Relaxed surfaces of Ti2FeMnO6 (R3)

Miller indices refer to the conventional cell with roughly a = 5.2 Å, c = 13.7 Å. A slab's termination, or an adsorbate's site, needn't be the most stable one. Unless it was free, the lattice is the bulk crystal's, which may come from another functional.

A (10-14) slab (8 Fe, 8 Mn, 48 O and 16 Ti atoms, net moment 8 μB), relaxed in r2SCAN with the first 32 atoms held:
80
Lattice="9.0819 0 0 3.2835 8.4676 0 0 0 25.6053" pbc="T T F"
Fe 2.022 1.385 11.14
Fe 8.205 5.619 11.14
Mn 5.067 3.47 11.213
Mn 11.25 7.704 11.213
Ti 4.731 0.13 11.589
Ti 7.825 2.249 11.585
Ti 1.832 4.364 11.589
Ti 4.926 6.483 11.585
O 6.529 0.583 11.836
O 8.876 3.789 11.826
O 3.629 4.817 11.836
O 5.976 8.022 11.826
O 2.101 2.625 12.791
O 6.325 3.118 12.814
O 8.284 6.859 12.791
O 3.425 7.352 12.814
O 4.354 0.975 13.509
O 8.456 1.562 13.495
O 10.537 5.209 13.509
O 5.557 5.796 13.495
Fe 6.371 1.253 13.861
Mn 9.416 3.338 13.934
Fe 3.472 5.487 13.861
Mn 6.517 7.572 13.934
Ti 3.092 2.117 14.305
Ti 6.181 4.232 14.309
Ti 9.275 6.351 14.305
Ti 12.363 8.466 14.309
O 4.142 3.657 14.546
O 10.325 7.891 14.546
O 1.795 0.451 14.556
O 7.978 4.685 14.556
O 2.485 2.841 7.409
O 3.802 7.558 7.482
O 8.616 1.818 8.115
O 10.908 5.449 8.091
O 6.162 6.206 8.138
O 4.806 1.175 8.17
Mn 9.843 3.472 8.266
Fe 3.838 5.825 8.288
Mn 6.929 7.995 8.482
Fe 6.696 1.436 8.596
Ti 0.34 0.261 8.745
Ti 3.474 2.424 8.724
O 4.661 4.035 8.89
O 8.418 4.921 8.956
Ti 9.82 6.417 9.039
O 2.18 0.762 9.13
Ti 6.517 4.752 9.052
O 10.668 8.084 9.093
O 6.818 2.819 10.088
O 2.023 3.319 10.085
O 3.954 6.984 10.119
O 8.133 7.429 10.103
O 9.089 1.116 10.843
O 4.105 1.702 10.848
O 6.227 5.328 10.833
O 10.289 5.96 10.829
O 6.435 2.474 15.463
O 1.655 2.964 15.528
O 3.468 6.633 15.488
O 7.834 7.254 15.459
O 9.909 5.693 16.239
O 8.782 0.76 16.265
O 5.835 5.044 16.267
Mn 10.945 7.506 16.566
Fe 1.592 0.666 16.717
O 3.497 1.21 16.736
Fe 7.841 5.292 16.782
Mn 4.551 3.024 16.918
Ti 10.437 4.072 16.895
Ti 4.388 5.943 16.94
Ti 7.294 2.113 17.069
Ti 7.934 8.156 17.066
O 6.372 0.279 17.355
O 8.714 3.46 17.384
O 3.143 4.525 17.492
O 4.667 7.453 17.764
O 6.093 2.771 18.125
O 7.656 6.736 18.05

A (10-14) slab (4 Fe, 4 Mn, 24 O and 8 Ti atoms, net moment 4 μB), relaxed in r2SCAN with the first 20 atoms held:
40
Lattice="5.1313 0 0 0 7.4934 0 0 0 24.6267" pbc="T T F"
O 3.566 3.466 10.094
O 1.587 7.196 10.07
O 4.221 0.63 10.788
O 0.923 4.345 10.775
Fe 0 2.451 11.14
Mn 0 6.141 11.213
Ti 2.566 0.233 11.585
Ti 2.566 3.977 11.589
O 1.889 1.97 11.826
O 3.208 5.716 11.836
O 4.153 3.217 12.791
O 1.001 6.98 12.814
O 3.489 0.366 13.495
O 1.656 4.144 13.509
Mn 2.566 2.162 13.934
Fe 2.566 5.965 13.861
Ti 0 3.747 14.305
Ti 0 7.491 14.309
O 4.454 5.484 14.546
O 0.642 1.736 14.556
O 4.032 3.613 7.486
O 0.967 7.367 7.502
O 3.363 0.985 8.15
O 1.65 4.648 8.166
Mn 2.522 2.812 8.293
Fe 2.422 6.534 8.394
Ti 5.036 0.522 8.735
Ti 5.051 4.254 8.745
O 0.749 2.271 9.074
O 4.282 6.03 9.059
O 3.627 2.969 15.524
O 1.504 6.673 15.524
O 4.373 0.188 16.423
O 0.801 3.843 16.4
Fe 0.115 1.936 16.592
Mn 5.023 5.64 16.601
Ti 2.569 7.331 16.912
Ti 2.62 3.54 16.957
O 1.952 1.553 17.374
O 3.145 5.329 17.365

A (01-15) slab (5 Fe, 5 Mn, 30 O and 10 Ti atoms, net moment 5 μB), relaxed in r2SCAN with the first 19 atoms held:
50
Lattice="5.1313 0 0 2.5657 8.712 0 0 0 26.1467" pbc="T T F"
O 4.221 8.009 10.884
Mn 2.566 4.527 11.219
Ti 2.566 1.154 11.4
O 3.566 2.733 11.444
O 7.02 6.568 11.777
O 0.923 1.788 12.03
Fe 5.131 7.042 12.467
Ti 5.131 3.624 12.574
O 4.153 5.228 12.607
O 3.208 0.314 12.943
O 1.656 4.231 13.224
Mn 5.131 0.749 13.559
Ti 2.566 6.088 13.74
O 3.566 7.667 13.784
O 4.454 2.79 14.117
O 6.054 6.722 14.37
Fe 2.566 3.264 14.807
O 1.587 1.45 14.947
Ti 5.131 8.558 14.914
O 2.377 1.063 6.942
O 1.531 4.021 7.813
Mn 4.598 8.066 7.755
Ti 2.475 2.429 8.035
Fe 2.123 5.847 7.998
O 5.335 6.251 8.005
O 2.759 7.589 8.36
O 4.21 2.97 8.458
Ti 4.964 4.658 8.949
O 1.792 1.692 9.569
O 3.363 5.393 9.609
Fe 5.106 2.156 10.139
Ti 2.614 7.556 10.258
O 4.16 0.349 10.379
O 5.718 4.162 10.596
O 3.171 5.207 15.278
O 4.189 0.446 15.574
Mn 5.098 5.508 15.686
Ti 5.1 2.302 16.116
O 6.118 3.875 16.257
O 4.497 7.613 16.464
O 3.481 2.925 16.79
Fe 2.621 8.2 17.051
Ti 2.607 4.553 17.503
O 6.841 6.493 17.498
O 0.547 1.286 17.55
O 4.145 5.501 18.094
Ti 5.187 7.017 18.12
Mn 2.27 1.723 18.514
O 2.081 3.666 18.87
O 5.176 8.553 18.991

A (11-26) slab (6 Fe, 6 Mn, 36 O and 12 Ti atoms, net moment 6 μB), relaxed in r2SCAN with the first 20 atoms held:
60
Lattice="7.4934 0 0 -3.5138 8.1636 0 0 0 24.0871" pbc="T T F"
O -0.047 8.092 10.77
Mn 2.628 4.356 10.903
O 2.202 2.335 10.957
Fe -1.063 4.381 10.972
O 0.832 5.373 11.009
O 5.95 1.095 11.406
Ti 0.463 1.812 11.404
Ti 4.213 1.813 11.408
O 3.682 6.233 11.452
O 4.609 3.64 11.607
O -0.047 3.254 12.48
Mn -0.886 7.682 12.613
O 0.832 0.535 12.719
O -1.312 5.661 12.667
Fe 2.917 7.706 12.682
O 2.436 4.42 13.116
Ti 0.699 5.139 13.118
Ti 4.443 5.138 13.114
O 3.682 1.395 13.162
O 1.096 6.965 13.317
O 5.184 4.128 7.153
O -0.508 1.97 7.299
Mn -1.464 5.932 7.469
Fe 2.411 5.916 7.629
O 0.632 5.122 7.747
O 4.136 6.723 7.702
O 2.205 2.593 7.778
Ti 0.447 3.196 8.033
Ti 3.941 3.379 8.125
O -0.466 7.591 8.152
Mn 6.226 1.032 8.904
Fe 2.482 1.004 9.059
O 3.349 4.77 9.136
O 2.137 7.22 9.248
O 4.421 2.006 9.305
Ti 0.389 6.735 9.644
Ti 4.23 6.703 9.631
O -1.585 5.843 9.706
O -0.219 2.978 9.784
O 0.629 0.364 9.853
Mn 6.108 2.425 13.666
O 3.954 6.477 14.276
O 6.145 0.639 14.443
O 4.89 3.793 14.45
Fe 2.897 2.891 14.457
O 0.132 4.768 14.912
O -1.058 7.733 14.861
Ti 0.569 0.148 14.96
O 1.104 2.044 15.023
Ti 4.34 0.153 15.054
O 4.049 1.781 15.926
Ti 0.8 3.499 16.041
Fe -0.886 6.197 16.084
O 1.11 6.999 16.239
Ti 4.913 3.515 16.342
Mn 3.074 6.138 16.316
O 2.545 4.084 16.369
O -3.364 7.875 16.553
O -0.868 3.1 16.835
O 5.021 5.29 16.752

A (2-1-16) slab (6 Fe, 6 Mn, 36 O and 12 Ti atoms, net moment 6 μB), relaxed in r2SCAN with the first 20 atoms held:
60
Lattice="7.4934 0 0 -3.5138 8.1636 0 0 0 24.0747" pbc="T T F"
O 3.88 3.331 10.77
O 5.25 0.824 11.009
Ti -0.232 1.513 10.986
Ti 3.511 1.511 10.99
O 3.001 5.904 10.957
O 1.505 2.071 11.439
Fe 1.985 4.08 11.422
O 0.164 5.055 11.394
Mn 5.676 4.056 11.491
O -0.763 7.778 11.595
O 7.394 0.006 12.48
O -0.979 2.578 12.667
O -2.243 5.662 12.719
Ti 3.511 6.349 12.7
Ti -0.232 6.351 12.696
Fe 5.499 0.754 13.132
O 3.678 1.73 13.104
O 1.505 6.909 13.149
Mn 1.696 0.73 13.201
O 2.751 4.453 13.305
O -1.383 7.773 6.893
O 0.371 1.618 7.418
O -0.589 4.183 7.564
O 5.24 0.631 7.673
Ti -3.051 8.004 7.748
Fe 5.95 2.471 7.81
O 3.957 3.443 7.893
Ti 0.073 8.086 7.939
Mn 2.006 2.629 7.966
O 3.422 6.367 8.128
O 0.321 6.65 9.047
Ti -0.124 4.682 9.139
Ti 3.713 4.763 9.066
O 2.897 1.1 9.2
O 1.75 4.206 9.233
O 0.205 0.15 9.699
O -2.003 5.283 9.699
Mn 2.218 7.316 9.74
O -0.721 2.885 9.849
Fe -1.736 7.173 9.996
O -0.088 4.876 14.23
O 1.247 2.237 14.399
Ti 3.18 3.106 14.409
O -0.889 7.47 14.364
Ti -0.478 3.064 14.523
O 3.736 6.5 14.818
O 6.127 1.092 14.943
O 4.945 3.59 14.883
Fe -1.919 5.558 15.044
Mn 1.69 5.477 15.14
Ti 3.248 7.869 15.93
O 2.408 3.83 16.006
Ti -0.328 7.682 16.127
O -0.524 3.013 16.43
O 1.484 7.158 16.363
O 3.377 1.385 16.488
Fe 1.355 2.25 16.482
Mn 5.123 2.339 16.542
O -1.237 6.278 16.688
O 0.65 0.43 16.769
